Relaxed surfaces of GeCo2Si3 (R-3m)

Miller indices refer to the conventional cell with roughly a = 3.8 Å, c = 37.4 Å. A slab's termination, or an adsorbate's site, needn't be the most stable one. Unless it was free, the lattice is the bulk crystal's, which may come from another functional.

A (0001) slab (4 Co, 2 Ge and 6 Si atoms), relaxed in r2SCAN:
12
Lattice="3.7957 0 0 -1.8978 3.2872 0 0 0 24.8903" pbc="T T F"
Ge 0 0 7.074
Co 0 2.191 7.884
Si 1.898 1.096 8.654
Si 0 2.191 10.168
Co 1.898 1.096 10.938
Si 0 0 11.648
Si 1.898 1.096 13.242
Co 0 0 13.952
Si 0 2.191 14.723
Si 0 0 16.237
Co 0 2.191 17.007
Ge 1.898 1.096 17.816

A (0001) slab with H added as an adsorbate (12 Co, 6 Ge, 1 H and 18 Si atoms), relaxed in r2SCAN with the first 18 atoms held:
37
Lattice="0 6.5743 0 -5.6935 3.2872 0 0 0 24.8903" pbc="T T F"
Ge 0 0 5.824
Ge -1.898 3.287 5.824
Ge -3.796 6.574 5.824
Co -3.796 2.191 6.634
Co 0 2.191 6.634
Co -1.898 5.479 6.634
Si -1.898 1.096 7.404
Si -3.796 4.383 7.404
Si 0 4.383 7.404
Si -3.796 2.191 8.918
Si 0 2.191 8.918
Si -1.898 5.479 8.918
Co -1.898 1.096 9.688
Co -3.796 4.383 9.688
Co 0 4.383 9.688
Si 0 0 10.398
Si -1.898 3.287 10.398
Si -3.796 6.574 10.398
Si -3.79 4.38 11.993
Si -5.691 7.677 11.999
Si -1.902 7.665 11.999
Co -5.692 3.295 12.714
Co -1.89 3.283 12.708
Co -3.801 6.569 12.714
Si -3.794 2.191 13.469
Si -5.692 5.478 13.482
Si -1.896 5.477 13.469
Si -0.004 0.011 14.983
Si -1.866 3.269 14.972
Si -3.807 6.572 14.983
Co -3.802 2.203 15.77
Co -1.911 5.479 15.77
Co -5.692 5.478 15.854
Ge -0.01 4.423 16.506
Ge -1.937 7.658 16.506
Ge -3.738 4.35 16.557
H -5.184 5.185 17.31

A (0001) slab with H added as an adsorbate (12 Co, 6 Ge, 1 H and 18 Si atoms), relaxed in r2SCAN with the first 18 atoms held:
37
Lattice="0 6.5743 0 -5.6935 3.2872 0 0 0 24.8903" pbc="T T F"
Ge 0 0 5.824
Ge -1.898 3.287 5.824
Ge -3.796 6.574 5.824
Co -3.796 2.191 6.634
Co 0 2.191 6.634
Co -1.898 5.479 6.634
Si -1.898 1.096 7.404
Si -3.796 4.383 7.404
Si 0 4.383 7.404
Si -3.796 2.191 8.918
Si 0 2.191 8.918
Si -1.898 5.479 8.918
Co -1.898 1.096 9.688
Co -3.796 4.383 9.688
Co 0 4.383 9.688
Si 0 0 10.398
Si -1.898 3.287 10.398
Si -3.796 6.574 10.398
Si -1.898 1.096 12.006
Si -3.796 4.383 11.975
Si 0 4.383 12.006
Co -5.69 3.289 12.715
Co -1.901 3.289 12.715
Co -3.796 6.57 12.715
Si -3.796 2.194 13.436
Si -5.691 5.477 13.436
Si -1.9 5.477 13.436
Si -5.686 3.291 15.014
Si -1.905 3.291 15.014
Si -3.796 6.566 15.014
Co -0.003 2.193 15.7
Co -1.895 5.48 15.7
Co -3.796 8.762 15.7
Ge -1.898 1.096 16.482
Ge 0 4.383 16.482
Ge -3.796 4.383 16.556
H -3.796 4.383 18.099

A (0001) slab with CO added as an adsorbate (1 C, 12 Co, 6 Ge, 1 O and 18 Si atoms), relaxed in r2SCAN with the first 18 atoms held:
38
Lattice="0 6.5743 0 -5.6935 3.2872 0 0 0 24.8903" pbc="T T F"
Ge 0 0 5.824
Ge -1.898 3.287 5.824
Ge -3.796 6.574 5.824
Co -3.796 2.191 6.634
Co 0 2.191 6.634
Co -1.898 5.479 6.634
Si -1.898 1.096 7.404
Si -3.796 4.383 7.404
Si 0 4.383 7.404
Si -3.796 2.191 8.918
Si 0 2.191 8.918
Si -1.898 5.479 8.918
Co -1.898 1.096 9.688
Co -3.796 4.383 9.688
Co 0 4.383 9.688
Si 0 0 10.398
Si -1.898 3.287 10.398
Si -3.796 6.574 10.398
Si -1.88 1.087 11.983
Si -3.795 4.404 11.983
Si -0.017 4.374 11.983
Co -5.673 3.276 12.722
Co -1.918 3.276 12.722
Co -3.795 6.598 12.722
Si -3.795 2.192 13.488
Si 0 2.192 13.454
Si -1.898 5.479 13.454
Si -5.657 3.267 14.973
Si -1.934 3.267 14.973
Si -3.795 6.617 14.973
Co 0 2.192 15.752
Co -1.898 5.48 15.752
Co -3.795 2.193 16.072
Ge -1.793 1.036 16.504
Ge -0.104 4.324 16.504
Ge -3.795 4.504 16.504
C -3.795 2.193 17.81
O -3.796 2.193 18.967
